Relaxed surfaces of TaCo3 (Pm-3m)

Miller indices refer to the conventional cell with roughly a = 3.7 Å. A slab's termination, or an adsorbate's site, needn't be the most stable one. Unless it was free, the lattice is the bulk crystal's, which may come from another functional.

A (111) slab with N added as an adsorbate (Co45NTa15, net moment 33.7 μB), relaxed in r2SCAN with the first 36 atoms held:
61
Lattice="7.6765 4.432 0 0 8.864 0 0 0 23.2571" pbc="T T F"
Co 1.304 2.202 6.229
Co 3.814 2.202 6.229
Co 0 4.46 6.229
Co 5.118 4.46 6.229
Co 1.255 6.634 6.229
Co 3.863 6.634 6.229
Co 6.373 6.634 6.229
Co 2.559 8.892 6.229
Co 6.421 11.066 6.229
Ta 0 0 6.264
Ta 2.559 4.432 6.264
Ta 5.118 8.864 6.264
Co 1.275 0.736 8.267
Ta 0 2.955 8.31
Co 2.559 2.96 8.267
Ta 5.118 2.955 8.31
Co 1.284 5.168 8.267
Co 3.834 5.168 8.267
Co 6.402 5.168 8.267
Co 0 7.392 8.267
Ta 2.559 7.387 8.31
Co 5.118 7.392 8.267
Co 3.843 9.6 8.267
Co 6.393 9.6 8.267
Co 0 1.477 10.379
Ta 2.559 1.477 10.379
Co 1.279 3.693 10.379
Co 3.838 3.693 10.379
Co 6.397 3.693 10.379
Ta 0 5.909 10.379
Co 2.559 5.909 10.379
Ta 5.118 5.909 10.379
Co 1.279 8.125 10.379
Co 3.838 8.125 10.379
Co 6.397 8.125 10.379
Co 5.118 10.341 10.379
Ta 0.005 0.017 12.448
Ta 5.106 8.852 12.448
Co 1.276 2.232 12.472
Co 3.834 2.222 12.524
Ta 2.548 4.439 12.461
Co 5.111 4.434 12.523
Co 3.823 6.645 12.473
Co 1.282 6.657 12.484
Co 6.408 6.658 12.459
Co 2.557 8.85 12.458
Co 7.671 8.859 12.484
Co 6.402 11.077 12.482
Ta 0.002 2.926 14.469
Co 6.406 5.161 14.494
Co 5.145 7.316 14.489
Co 0.031 7.365 14.529
Ta 2.586 7.401 14.47
Co 1.355 9.618 14.487
Co 3.851 9.602 14.494
Co 6.433 9.589 14.529
Co 2.509 2.913 14.6
Co 1.196 5.221 14.558
Co 3.85 5.237 14.598
Ta 5.145 11.805 14.628
N 3.675 3.79 15.642
